Relaxed structures: amorphous Zr0.6Al0.4O1.54N0.17 on GaN

The learned potential PET-MAD made the insulator by melting and quenching. DFT then relaxed each cell, the stacks only partly.

A cell of the glass alone (Al16N6O63Zr24), relaxed in r2SCAN:
109
Lattice="11.2462 -0.1836 -0.1653 -0.1836 11.2055 -0.0082 -0.1653 -0.0082 11.2067" pbc="T T T"
O 5.846 3.085 -0.026
O 8.217 -0.105 0.08
Zr 6.53 1.153 0.074
O 0.311 4.136 0.116
Zr 6.781 4.976 0.237
O 2.205 11.003 0.319
Al 10.126 3.205 0.481
Al 10.457 8.152 0.532
O 8.587 3.999 0.667
Al 0.452 11.174 0.709
O 2.489 5.297 0.898
O 7.188 6.91 0.884
Zr 7.458 9.246 0.917
O 4.869 5.014 1.199
O 0.088 6.867 1.23
O 5.82 10.518 1.161
Al 2.711 1.618 1.391
O 11.032 9.664 1.487
Zr 3.914 9.991 1.491
O 0.963 1.356 1.759
O 9.192 8.116 2.061
O 10.232 2.791 2.214
O 3.919 0.639 2.251
O 7.287 1.784 2.287
O 7.013 4.876 2.449
Zr 3.428 4.871 2.612
O 8.39 10.518 2.607
Zr 8.318 3.437 2.733
Zr 7.67 6.769 2.813
Al 9.842 9.599 2.83
N 2.907 2.866 2.877
Al 0.019 6.269 2.854
O 6.588 8.53 2.897
O 9.567 5.547 3.049
O 3.632 8.839 3.016
Zr 0.861 2.846 3.308
O 1.169 4.954 3.347
Al 7.711 0.545 3.481
Zr 4.41 1.661 4.01
O 6.104 0.009 4.052
O 3.513 6.202 4.105
O 5.299 3.431 4.221
O 0.339 7.366 4.155
Al 6.221 9.495 4.333
Al 3.671 7.922 4.495
O 10.251 9.708 4.498
O 6.745 6.322 4.664
N 8.419 3.734 4.848
Al 9.565 5.193 4.771
O 8.741 0.916 4.893
O 0.547 2.053 5.043
O 5.002 8.744 5.43
O 3.342 1.512 5.543
Zr 6.514 4.343 5.456
Zr 1.61 5.895 5.515
O 7.557 9.231 5.509
N 10.997 4.584 5.665
O 9.052 6.557 5.735
O 2.417 7.881 5.676
Zr 0.539 8.765 5.703
O 1.46 10.475 5.751
Zr 10.148 2.641 6.076
Zr 9.175 10.542 6.081
Zr 7.273 7.335 6.444
O 2.841 4.86 6.582
Zr 1.74 0.957 6.792
O 5.847 -0.042 7.023
O 10.457 0.743 6.97
O 0.508 7.005 6.979
O 10.411 9.119 7.001
O 6.15 5.717 7.07
Al 5.109 9.535 7.077
O 6.314 3.186 7.172
Zr 10.113 5.837 7.441
N 1.17 2.751 7.794
N 9.581 3.631 7.851
O 6.264 8.443 7.901
Al 2.652 3.853 7.963
O 3.413 0.885 8.068
Zr 5.489 1.489 8.159
O 8.552 7.276 8.158
O 3.834 9.246 8.262
Al 5.839 4.626 8.439
O 8.63 10.186 8.605
O 1.158 10.642 8.618
O 4.316 3.56 8.676
Al 8.284 3.034 9.041
Zr 10.719 9.508 8.979
Al 7.767 8.602 9.179
N 7.335 1.475 9.308
Zr 0.064 3.552 9.303
O -0.231 5.687 9.328
O 7.313 4.43 9.455
O 2.045 4.574 9.498
Zr 2.968 10.706 9.525
Zr 4.572 7.813 9.612
Al 8.894 0.417 9.839
O 5.25 5.753 9.821
O 2.81 7.007 9.963
O 4.9 0.557 10.051
O 9.647 2.246 10.174
O 10.658 -0.127 10.335
O 6.378 8.69 10.338
O 0.215 8.342 10.435
Zr 1.144 6.251 10.728
O 8.92 8.588 10.67
Zr 3.697 4.158 10.755
O 3.765 9.185 10.868
O 2.898 2.452 11.149

A cell of the glass alone (Al16N6O63Zr24), relaxed in r2SCAN:
109
Lattice="11.1696 0.0147 0.1865 0.0147 10.9748 -0.3876 0.1865 -0.3876 11.2462" pbc="T T T"
O 0.165 6.209 -0.122
O 9.187 7.785 -0.092
O 6.698 9.203 0.011
O 2.363 0.692 0.134
O 4.267 5.319 0.162
O 1.096 8.824 0.179
Zr 4.424 0.366 0.295
Al 2.72 8.158 0.316
Zr 8.149 10.524 0.447
Zr 0.696 10.926 0.598
O 4.495 2.584 0.784
O 9.968 3.838 0.779
O 7.2 5.171 0.822
O 3.695 9.525 0.803
Zr 7.299 7.44 0.957
O 6.334 0.662 1.132
O 10.093 10.002 1.103
Zr 10.677 7.915 1.3
O 1.605 4.182 1.43
Al 2.95 5.334 1.521
Al 5.521 5.289 1.512
O 7.649 3.055 1.717
O 2.675 7.037 1.663
N 5.753 6.991 2.107
O 0.042 1.574 2.177
O 7.877 9.113 2.167
Zr 8.819 4.631 2.267
O 8.926 6.675 2.259
O 3.932 0.677 2.426
Al 6.917 1.688 2.426
Al 3.194 10.142 2.428
O 1.439 10.228 2.508
Zr 4.113 2.71 2.838
N 4.21 4.809 2.765
O 8.251 0.701 2.955
O 10.721 5.127 3.249
Zr 0.608 3.46 3.313
O 10.943 8.063 3.296
Al 9.899 1.099 3.46
Zr 4.607 7.193 3.633
O 5.892 2.314 3.678
O 3.766 9.133 3.727
Al 0.341 9.6 3.818
O 2.397 2.486 3.866
Zr 7.864 9.862 3.948
O 10.055 10.636 4.012
O 9.979 2.646 4.304
O 8.387 4.761 4.251
Zr 9.631 6.616 4.4
N 6.152 8.526 4.466
O 6.184 0.083 4.901
Al 4.819 9.998 4.948
O 8.932 8.502 5.07
O 1.007 4.007 5.292
O 1.137 9.629 5.322
Al 8.832 3.476 5.41
O 5.113 6.221 5.426
Al 6.024 1.751 5.511
O 3.517 0.34 5.741
O 4.636 2.943 5.813
O 10.999 6.689 5.785
O 7.674 2.285 5.902
Zr 2.572 2.618 5.942
O 8.291 6.423 6.2
Zr 6.583 7.608 6.153
Al 2.128 10.647 6.25
O 4.819 9.48 6.712
O 9.602 4.131 6.898
Zr 4.908 4.782 6.883
Zr 1.103 5.626 6.865
O 2.791 4.286 6.992
O 2.619 6.975 7.039
Zr 9.647 8.232 7.094
O 1.643 1.328 7.267
O 6.041 1.152 7.388
N 6.763 4.256 7.393
O 7.573 8.927 7.351
O 10.178 10.066 7.467
Al 8.249 5.252 7.699
Al 7.186 2.47 7.841
O 2.507 10.019 7.914
O 5.428 7.144 8.014
Zr 3.611 8.27 8.073
O 11.124 7.189 8.214
Al 5.09 -0.046 8.276
O 8.832 1.985 8.481
Al 10.148 3.368 8.473
O 0.41 4.641 8.595
O 8.547 6.914 8.567
O 4.502 4.644 8.924
Zr 6.984 8.338 9.276
O 5.327 9.72 9.264
Zr 9.805 0.314 9.377
Zr 1.993 0.968 9.412
N 4.148 1.045 9.449
N 9.056 4.471 9.524
O 11.117 2.256 9.558
O 6.566 2.674 9.725
Zr 10.193 6.215 9.697
O 8.622 9.71 9.68
Al 4.863 6.028 9.921
O 3.55 7.265 9.978
O 2.386 2.903 10.137
Zr 4.507 2.945 10.129
O 0.359 -0.123 10.216
O 6.447 6.6 10.35
Zr 8.226 2.973 10.817
Zr 0.667 3.805 10.784
O 8.87 1.023 11.126

A cell of the glass alone (Al16N6O63Zr24), relaxed in r2SCAN:
109
Lattice="11.0272 -0.0815 -0.2415 -0.0815 11.0553 0.1997 -0.2415 0.1997 11.2963" pbc="T T T"
N 6.859 1.815 -0.02
Zr 9.609 10.583 0.037
O 8.397 4.719 0.089
O 0.847 10.223 0.237
O 4.266 6.362 0.372
Zr 9.567 6.666 0.372
O 9.285 8.642 0.465
Al 0.699 2.003 0.594
Zr 4.301 8.495 0.711
O 10.854 3.373 0.778
Zr 6.235 5.913 0.773
O 5.805 10.017 0.812
Zr 8.793 2.867 0.921
O 2.333 7.872 0.995
Al 6.65 0.507 1.237
O 10.543 0.864 1.217
Al 1.655 9.397 1.536
N 4.821 2.844 1.698
Al 3.067 3.252 1.726
N 8.002 6.762 1.761
O 8.13 10.692 1.815
O 1.954 1.85 1.873
Zr 7.361 8.733 1.86
O 2.171 4.79 1.992
O 3.27 10.002 2.125
O 10.853 6.61 2.217
O 6.559 4.693 2.443
O 5.36 7.669 2.373
O 7.749 2.004 2.482
O 9.277 4.211 2.571
Zr 0.286 4.618 2.765
O 5.871 0.38 2.883
O 0.607 9.48 2.92
Al 8.086 5.398 2.957
Zr 0.494 0.789 3.322
Zr 6.066 2.843 3.416
Al 0.533 7.852 3.662
Zr 3.921 11.029 3.788
Zr 7.978 0.137 3.914
N 7.605 9.019 3.912
O 0.334 2.731 3.981
O 9.922 0.318 4.074
Zr 4.239 7.388 4.086
O 4.243 1.962 4.267
O 2.156 7.462 4.298
O 3.903 5.524 4.481
O 8.27 6.096 4.524
O 2.033 0.241 4.588
O 0.591 5.204 4.642
Al 8.668 7.798 4.745
O 10.438 7.981 4.839
O 4.627 9.499 4.884
O 7.053 1.682 4.98
O 6.541 4.18 5.038
O 5.768 7.118 5.419
Zr 2.319 5.694 5.735
Al 6.939 5.804 5.707
Al 3.727 2.477 5.847
Zr 0.156 3.514 5.913
O 2.412 3.597 5.97
O 7.681 10.468 6.139
Zr 6.303 9.007 6.172
O 9.337 3.152 6.398
O 7.996 7.653 6.43
Zr 7.25 2.94 6.58
Zr 1.472 0.111 6.684
Al -0.062 8.656 6.677
O 1.628 9.072 6.735
O 10.349 10.179 6.778
O 3.331 1.006 6.859
O 5.143 2.667 6.9
O 3.185 6.92 7.016
O 0.587 5.176 7.072
O 0.487 1.843 7.228
O 7.277 5.157 7.301
Al 8.826 10.621 7.642
O 10.365 7.555 7.731
O 5.159 8.948 7.838
O 8.328 1.188 7.883
Al 4.522 1.514 8.1
Al 8.645 7.745 8.087
Zr 2.963 8.464 8.308
O 7.843 9.263 8.396
Zr 10.039 2.267 8.55
O 6.983 2.998 8.756
O 1.896 10.525 8.779
O 5.726 0.518 8.854
N 9.704 4.234 8.935
Zr 0.025 5.815 8.907
Zr 7.732 4.81 9.267
O 10.087 10.916 9.283
O 3.729 2.425 9.37
O 1.698 4.812 9.436
O 8.549 6.781 9.534
O 1.977 7.329 9.529
Al 7.295 1.395 9.583
Zr 6.038 9.594 9.699
Al 2.18 3.17 9.785
Al 0.802 11.16 9.962
N 0.855 1.955 10.102
O 3.994 9.22 10.079
O 9.017 1.896 10.411
O 5.799 4.903 10.439
O 7.571 10.77 10.416
Zr 4.98 3.136 10.981
O 0.056 6.279 11.071
O 6.185 8.004 11.12
Zr 2.106 6.026 11.241
O 2.822 3.856 11.285

A cell of the glass alone (Al16N6O63Zr24), relaxed in r2SCAN:
109
Lattice="11.2481 0.136 0.1052 0.136 11.6112 -0.0852 0.1052 -0.0852 11.1517" pbc="T T T"
O 2.149 11.029 0.042
N 1.402 6.202 0.054
O 9.399 11.122 0.214
O 5.565 3.511 0.259
Zr 10.856 9.829 0.456
O 10.104 8.082 0.575
O 7.121 1.313 0.802
O 1.807 2.371 0.8
Al 2.779 0.848 0.865
O 4.765 6.933 0.894
O 3.331 4.43 1.051
Zr 10.872 6.305 1.073
Al 2.527 9.696 1.073
Al 8.753 0.891 1.265
O 9.141 5.279 1.366
O 10.013 2.118 1.53
O 7.028 7.244 1.91
O 0.949 9.617 1.943
O 3.992 9.617 1.942
N 4.447 1.327 1.998
Al 2.01 3.676 1.98
O 0.341 4.242 2.066
Zr 4.925 3.436 2.174
Al 6.293 0.832 2.507
Al 5.401 6.826 2.485
O 2.046 0.426 2.632
O 8.129 0.312 2.816
Zr 8.307 6.008 2.917
O 5.469 5.225 3.221
O 9.944 7.079 3.288
O 6.392 2.481 3.377
Zr 10.385 3.095 3.357
Al 3.329 1.358 3.507
N 2.897 3.177 3.519
O 8.671 3.987 3.585
Zr 0.942 10.931 3.663
O 6.078 11.017 3.699
Zr 4.416 9.785 3.813
O 4.974 7.745 3.919
N 10.512 1.107 4.124
O 10.307 9.999 4.053
Al 9.258 11.492 4.097
O 2.483 9.888 4.482
Al 10.323 8.271 4.559
O 3.93 0.384 4.862
O 7.453 5.795 4.888
Zr 7.188 3.486 5.007
Al 2.199 3.911 5.108
N 0.266 3.477 5.204
O 0.524 7.675 5.249
O 2.907 5.597 5.275
Zr 5.03 6.18 5.408
O 1.337 0.46 5.491
O 8.232 11.12 5.471
Al 11.268 1.765 5.711
O 8.927 8.259 5.768
Zr 6.117 11.455 5.795
O 6.24 1.817 6.025
O 8.714 2.848 6.014
O 5.534 4.319 6.036
O 4.748 9.851 5.982
Al 8.109 6.714 6.253
Zr 2.88 10.997 6.383
O 2.889 3.069 6.496
Zr 1.928 7.112 6.497
Al 8.521 9.797 6.618
Al 10.675 4.577 6.735
O 4.036 7.354 6.67
O 6.515 7.155 6.818
O 2.168 9.151 7.025
O 10.415 1.209 7.124
Zr 4.677 2.721 7.072
O 9.213 5.667 7.117
O 0.728 5.521 7.223
O 4.326 0.612 7.424
N 6.894 10.042 7.488
Al 8.992 2.297 7.699
Zr 5.33 8.602 7.718
O 9.509 10.207 8.006
O 1.705 11.339 8.111
O 10.237 3.578 8.16
O 7.562 3.375 8.41
Zr 10.971 11.637 8.616
O 2.072 7.268 8.701
O 4.144 10.1 8.816
O 8.58 1.008 8.936
O 4.967 2.867 9.006
Zr 2.187 9.401 9.088
Al 4.435 0.197 9.167
Zr 8.797 4.808 9.198
Zr 7.819 10.767 9.244
Zr 1.204 5.338 9.262
O 3.34 5.038 9.392
O 5.134 7.582 9.527
O 6.121 0.436 9.585
O 0.246 9.686 9.603
O 1.428 3.384 9.739
O 7.717 6.302 9.919
O 11.036 1.263 10.185
Zr 6.868 2.338 10.165
O 10.593 5.19 10.304
O 3.621 1.163 10.371
Zr 3.412 3.23 10.406
O 7.293 9.323 10.515
O 8.823 3.239 10.579
Zr 3.441 6.64 10.655
Zr 6.651 7.548 10.936
O 2.674 8.499 10.898
Zr 10.91 2.973 10.973

A cell of the glass alone (Al16N6O63Zr24), relaxed in r2SCAN:
109
Lattice="11.4078 0.0919 0.0798 0.0919 10.8088 -0.042 0.0798 -0.042 11.2107" pbc="T T T"
O 9.472 4.855 0.051
O 5.136 5.035 0.33
O 6.813 9.205 0.373
O 1.859 9.114 0.629
O 1.465 1.536 0.657
O 1.659 4.919 0.909
N 5.399 1.189 0.978
O 10.968 7.149 0.998
O 10.577 10.536 1.278
Zr 2.997 10.804 1.305
Zr 8.826 6.749 1.48
O 9.4 2.589 1.649
N 6.564 6.937 1.659
O 4.486 9.343 1.789
Al 6.155 8.739 1.942
Zr 11.48 9 1.956
N 6.596 3.557 2.077
Zr 11.152 1.417 2.157
O 3.886 3.409 2.281
Zr 5.487 5.285 2.336
O 9.392 8.345 2.542
Al 8.326 3.553 2.687
O 1.354 10.725 2.717
Zr 2.245 4.291 2.831
O 9.095 5.176 2.754
O 3.497 6.005 2.778
Zr 5.296 1.996 2.898
O 0.745 2.938 3.024
O 3.771 0.624 3.225
O 6.27 9.452 3.545
Al 4.455 9.783 3.632
O 2.943 8.825 3.759
O 0.183 8.95 3.995
O 10.472 1.277 4.082
Al 3.12 7.118 4.14
O 7.814 6.964 4.331
Al 9.074 8.263 4.256
Al 1.619 9.982 4.418
O 6.44 1.393 4.536
O 8.311 3.483 4.463
O 5.54 3.898 4.615
O 1.559 6.594 4.746
O 8.735 9.842 4.846
O 2.322 4.014 4.868
Zr 9.287 5.398 4.864
O 11.147 4.754 5.033
Zr 0.361 2.632 5.081
O 4.559 6.628 5.067
O 10.181 7.244 5.177
Al 6.898 2.907 5.339
O 4.642 9.977 5.387
Al 0.403 7.893 5.537
Zr 6.79 10.299 5.503
O 0.993 0.641 5.629
Zr 6.453 6.729 5.848
Zr 9.881 0.335 5.939
Al 1.194 5.212 5.982
O 1.799 9.099 6.036
Zr 4.162 4.402 6.109
O 10.139 2.393 6.345
O 8.085 5.455 6.474
N 6.551 8.498 6.643
O 8.066 0.61 6.752
O 10.806 9.319 6.806
O 3.933 2.647 6.923
O 0.73 3.649 6.982
O 2.698 5.415 7.025
O 5.673 5.221 7.148
O 0.597 6.799 7.066
O 6.965 2.902 7.153
Zr 4.684 9.224 7.264
O 5.644 0.248 7.413
Zr 1.262 10.513 7.519
Al 7.334 4.552 7.822
Al 2.126 6.701 8.016
O 3.226 10.554 7.987
O 10.586 0.702 8.074
Al 6.924 1.286 8.052
O 3.437 7.842 8.129
Zr 10.783 2.891 8.31
Zr 3.73 1.667 8.551
O 9.103 4.125 8.589
Zr 10.794 8.231 8.591
O 1.553 1.538 8.839
O 1.16 9.003 8.95
O 7.109 5.683 9.234
O 10.366 6.4 9.312
O 7.704 0.419 9.435
O 5.602 1.717 9.425
O 5.458 8.875 9.442
Al 9.47 0.313 9.515
O 9.838 9.438 9.704
Al 8.834 5.569 9.764
N 1.836 6.372 9.796
O 0.41 3.66 9.992
N 3.421 3.209 10.149
Zr 3.071 8.613 10.094
O 10.001 1.848 10.209
Al 1.677 2.473 10.388
Zr 6.016 10.631 10.53
O 7.525 3.13 10.59
Zr 6.316 7.233 10.586
O 3.803 10.544 10.562
Zr 3.25 5.198 10.808
Zr 0.198 5.574 10.784
O 8.368 7.043 10.799
O 4.208 7.12 10.847
Zr 5.702 2.977 11.171
Al 9.151 3.041 11.163

A periodic stack with two interfaces, and hydrogen caps where the channel is cut (Al16Ga120H18N128O69Zr24), relaxed in r2SCAN:
375
Lattice="9.5674 5.5237 0 -9.5674 5.5237 0 0 0 43.9288" pbc="T T T"
Ga -1.635 2.731 0.009
Ga -1.604 8.284 -0.002
Ga 4.788 2.765 0.103
Ga -6.485 5.533 0.144
Ga -3.234 5.534 0.148
Ga 6.325 5.564 0.066
N -0.034 1.827 0.639
N 3.162 1.877 0.641
N -1.622 4.59 0.618
N 1.568 4.593 0.623
N 7.939 4.619 0.582
N -0.026 7.344 0.61
N 3.188 7.371 0.592
N -3.238 1.874 0.672
N -4.853 4.623 0.684
N 4.74 4.616 0.667
N -3.181 7.394 0.71
N 1.522 10.081 0.675
Ga -0.003 1.836 2.578
Ga -3.196 1.852 2.604
Ga 3.18 1.853 2.6
Ga -4.796 4.598 2.621
Ga -1.587 4.599 2.584
Ga 1.591 4.599 2.571
Ga 4.773 4.611 2.607
Ga 7.975 4.607 2.568
Ga -3.182 7.375 2.634
Ga 0.001 7.36 2.564
Ga 3.188 7.369 2.56
Ga 1.575 10.111 2.599
N 0 0 3.237
N -4.784 2.762 3.237
N -1.595 2.762 3.237
N 1.595 2.762 3.237
N 4.784 2.762 3.237
N -6.378 5.524 3.237
N -3.189 5.524 3.237
N 0 5.524 3.237
N 3.189 5.524 3.237
N 6.378 5.524 3.237
N -1.595 8.286 3.237
N 1.595 8.286 3.237
Ga 0 0 5.194
Ga -4.784 2.762 5.194
Ga -1.595 2.762 5.194
Ga 1.595 2.762 5.194
Ga 4.784 2.762 5.194
Ga -6.378 5.524 5.194
Ga -3.189 5.524 5.194
Ga 0 5.524 5.194
Ga 3.189 5.524 5.194
Ga 6.378 5.524 5.194
Ga -1.595 8.286 5.194
Ga 1.595 8.286 5.194
N -3.189 1.841 5.835
N 0 1.841 5.835
N 3.189 1.841 5.835
N -7.973 4.603 5.835
N -4.784 4.603 5.835
N -1.595 4.603 5.835
N 1.595 4.603 5.835
N 4.784 4.603 5.835
N 7.973 4.603 5.835
N -3.189 7.365 5.835
N 0 7.365 5.835
N 3.189 7.365 5.835
Ga -3.189 1.841 7.792
Ga 0 1.841 7.792
Ga 3.189 1.841 7.792
Ga -7.973 4.603 7.792
Ga -4.784 4.603 7.792
Ga -1.595 4.603 7.792
Ga 1.595 4.603 7.792
Ga 4.784 4.603 7.792
Ga 7.973 4.603 7.792
Ga -3.189 7.365 7.792
Ga 0 7.365 7.792
Ga 3.189 7.365 7.792
N 0 0 8.432
N -4.784 2.762 8.432
N -1.595 2.762 8.432
N 1.595 2.762 8.432
N 4.784 2.762 8.432
N -6.378 5.524 8.432
N -3.189 5.524 8.432
N 0 5.524 8.432
N 3.189 5.524 8.432
N 6.378 5.524 8.432
N -1.595 8.286 8.432
N 1.595 8.286 8.432
Ga 0 0 10.389
Ga -4.784 2.762 10.389
Ga -1.595 2.762 10.389
Ga 1.595 2.762 10.389
Ga 4.784 2.762 10.389
Ga -6.378 5.524 10.389
Ga -3.189 5.524 10.389
Ga 0 5.524 10.389
Ga 3.189 5.524 10.389
Ga 6.378 5.524 10.389
Ga -1.595 8.286 10.389
Ga 1.595 8.286 10.389
N -3.189 1.841 11.029
N 0 1.841 11.029
N 3.189 1.841 11.029
N -7.973 4.603 11.029
N -4.784 4.603 11.029
N -1.595 4.603 11.029
N 1.595 4.603 11.029
N 4.784 4.603 11.029
N 7.973 4.603 11.029
N -3.189 7.365 11.029
N 0 7.365 11.029
N 3.189 7.365 11.029
H -3.189 1.841 12.049
H 0 1.841 12.049
H 3.189 1.841 12.049
H -7.973 4.603 12.049
H -1.595 4.603 12.049
H 4.784 4.603 12.049
H -3.189 7.365 12.049
H 0 7.365 12.049
H 3.189 7.365 12.049
H -3.189 1.841 16.009
H 0 1.841 16.009
H 3.189 1.841 16.009
H -7.973 4.603 16.009
H -1.595 4.603 16.009
H 4.784 4.603 16.009
H -3.189 7.365 16.009
H 0 7.365 16.009
H 3.189 7.365 16.009
N -3.189 1.841 17.029
N 0 1.841 17.029
N 3.189 1.841 17.029
N -7.973 4.603 17.029
N -4.784 4.603 17.029
N -1.595 4.603 17.029
N 1.595 4.603 17.029
N 4.784 4.603 17.029
N 7.973 4.603 17.029
N -3.189 7.365 17.029
N 0 7.365 17.029
N 3.189 7.365 17.029
Ga 0 0 17.669
Ga -4.784 2.762 17.669
Ga -1.595 2.762 17.669
Ga 1.595 2.762 17.669
Ga 4.784 2.762 17.669
Ga -6.378 5.524 17.669
Ga -3.189 5.524 17.669
Ga 0 5.524 17.669
Ga 3.189 5.524 17.669
Ga 6.378 5.524 17.669
Ga -1.595 8.286 17.669
Ga 1.595 8.286 17.669
N 0 0 19.626
N -4.784 2.762 19.626
N -1.595 2.762 19.626
N 1.595 2.762 19.626
N 4.784 2.762 19.626
N -6.378 5.524 19.626
N -3.189 5.524 19.626
N 0 5.524 19.626
N 3.189 5.524 19.626
N 6.378 5.524 19.626
N -1.595 8.286 19.626
N 1.595 8.286 19.626
Ga -3.189 1.841 20.266
Ga 0 1.841 20.266
Ga 3.189 1.841 20.266
Ga -7.973 4.603 20.266
Ga -4.784 4.603 20.266
Ga -1.595 4.603 20.266
Ga 1.595 4.603 20.266
Ga 4.784 4.603 20.266
Ga 7.973 4.603 20.266
Ga -3.189 7.365 20.266
Ga 0 7.365 20.266
Ga 3.189 7.365 20.266
N -3.189 1.841 22.223
N 0 1.841 22.223
N 3.189 1.841 22.223
N -7.973 4.603 22.223
N -4.784 4.603 22.223
N -1.595 4.603 22.223
N 1.595 4.603 22.223
N 4.784 4.603 22.223
N 7.973 4.603 22.223
N -3.189 7.365 22.223
N 0 7.365 22.223
N 3.189 7.365 22.223
Ga 0 0 22.863
Ga -4.784 2.762 22.863
Ga -1.595 2.762 22.863
Ga 1.595 2.762 22.863
Ga 4.784 2.762 22.863
Ga -6.378 5.524 22.863
Ga -3.189 5.524 22.863
Ga 0 5.524 22.863
Ga 3.189 5.524 22.863
Ga 6.378 5.524 22.863
Ga -1.595 8.286 22.863
Ga 1.595 8.286 22.863
N 0 0 24.82
N -4.784 2.762 24.82
N -1.595 2.762 24.82
N 1.595 2.762 24.82
N 4.784 2.762 24.82
N -6.378 5.524 24.82
N -3.189 5.524 24.82
N 0 5.524 24.82
N 3.189 5.524 24.82
N 6.378 5.524 24.82
N -1.595 8.286 24.82
N 1.595 8.286 24.82
Ga -4.773 4.597 25.437
Ga -1.58 4.6 25.448
Ga 1.59 10.115 25.433
Ga -3.181 1.842 25.456
Ga 0.003 1.844 25.468
Ga 3.189 1.853 25.473
Ga 1.596 4.605 25.469
Ga 4.78 4.613 25.483
Ga -3.181 7.368 25.465
Ga 0.004 7.366 25.482
Ga 3.186 7.362 25.488
Ga -1.587 10.126 25.485
N 1.613 10.089 27.346
N -3.144 1.841 27.401
N 0.026 1.843 27.408
N -4.73 4.585 27.371
N -1.524 4.597 27.374
N 1.615 4.607 27.407
N 4.799 4.633 27.446
N -3.145 7.364 27.414
N 0.027 7.367 27.442
N 3.208 1.863 27.45
N 3.206 7.352 27.454
N -1.552 10.125 27.462
Ga -6.366 5.503 27.903
Ga -4.742 2.739 28.012
Ga -1.556 2.773 28.045
Ga -9.49 5.527 28.039
Ga -3.117 5.508 27.967
Ga 6.414 5.543 28.045
Ga 1.597 2.787 28.081
Ga 0.038 5.529 28.067
Ga 3.179 5.502 28.122
Ga -4.739 8.295 28.064
Ga -1.555 8.273 28.094
Ga 1.614 8.29 28.101
O -6.287 5.152 29.685
O -2.989 5.218 29.78
O -8.973 5.681 29.797
O -4.432 8.472 29.844
O -1.557 2.841 29.898
O 1.392 2.999 29.923
O -0.014 5.515 29.939
O 6.583 5.612 29.928
O 4.907 8.111 29.891
O 2.86 5.528 29.966
O -1.498 8.326 29.986
O 1.601 8.342 29.969
Al 0.752 1.592 30.848
Al -1.478 4.611 30.797
Zr -4.715 4.651 30.813
Al -7.718 4.626 30.86
Zr 6.465 3.769 30.976
Al 1.448 4.615 30.956
Zr 3.322 7.282 31.133
Zr -2.697 1.681 31.287
Zr -0.23 7.572 31.509
O -6.31 3.682 31.74
O -7.404 6.394 31.686
O -2.973 3.704 31.873
O -0.107 3.976 31.878
O 0.498 9.559 31.931
O -1.607 6.092 31.963
O -0.565 1.294 32.057
O 1.616 6.387 32.057
O 4.97 6.783 32.218
O -4.651 6.004 32.284
O 2.292 3.72 32.42
O 5.318 3.198 32.543
O 7.033 5.504 32.568
O -1.647 8.756 32.645
Zr 3.451 2.089 32.836
Al -0.715 10.565 32.824
Zr -3.01 5.216 33.391
Zr 0.427 3.238 33.686
Al 5.69 5.903 33.818
Al -3.014 8.491 33.828
O 1.92 1.836 34.201
Zr 2.227 6.149 34.223
O 4.069 5.287 34.267
O 0.248 7.097 34.362
O -1.569 4.189 34.523
N 2.726 8.03 34.525
O 0.065 10.495 34.456
N -2.643 6.86 34.564
O 6.279 7.279 34.742
O -4.463 4.779 34.789
O -5.229 7.963 34.77
O 6.437 4.402 34.906
O -0.334 1.844 35.016
O 0.905 4.652 35.032
Al 1.131 0.701 35.327
Al -5.761 3.739 35.298
Zr 0.924 8.811 35.283
O -7.094 4.948 35.606
Zr -0.968 5.983 35.643
Zr -1.905 2.465 35.962
Zr -4.257 6.651 35.978
Zr 4.135 4.198 36.134
O 2.644 5.861 36.432
O -0.999 8.325 36.379
Zr 7.093 4.224 36.924
O -2.672 5.508 36.914
O -5.48 3.185 36.979
O 7.817 6.269 37.134
O -0.531 3.476 37.207
O -8.494 6.107 37.191
N -3.951 8.361 37.191
O 5.292 5.44 37.325
N 1.519 8.594 37.334
O 0.03 6.246 37.368
Al 2.931 7.348 37.425
N 2.871 3.296 37.48
Zr 1.165 4.465 37.597
O -5.351 6.056 37.599
Zr -6.911 4.73 37.993
Al -0.092 7.98 37.99
Zr -0.331 0.491 38.562
O -1.124 9.573 38.627
Zr -3.38 5.028 38.732
Zr 4.186 2.419 38.828
Al 4.858 5.93 38.981
N 3.138 6.622 39.116
O -5.237 4.255 39.427
O 0.997 4.596 39.623
O -8.342 4.884 39.664
O 6.102 6.893 39.74
O 0.25 7.484 39.683
O -2.037 4.136 39.837
O 4.774 4.291 39.823
N -3.76 6.67 39.877
O 0.161 1.782 39.968
O -6.531 6.728 40.065
Zr 1.791 6.323 40.608
Zr -0.356 3.614 40.869
Zr 0.113 9.04 40.995
Al 1.482 0.958 41.097
Zr -5.162 5.201 41.145
Al -3.355 1.945 41.362
Al -3.163 7.413 41.444
Al 4.751 4.621 41.538
O -4.558 3.137 42.044
O 0.084 5.218 42.047
O 3.2 5.333 42.032
N 1.493 8.031 41.959
O -1.675 8.233 41.998
O 0.153 10.909 42.019
O 1.274 2.524 42.062
O -1.813 2.556 42.087
O 5.14 3.005 42.182
O -6.764 5.585 42.242
O 5.931 5.82 42.176
O -3.55 5.895 42.305
Ga 1.583 8.26 43.817
Ga -0.012 0.007 43.866
Ga -4.809 2.814 43.887
Ga 1.548 2.761 43.856
Ga -0.02 5.508 43.861
Ga 3.138 5.527 43.913
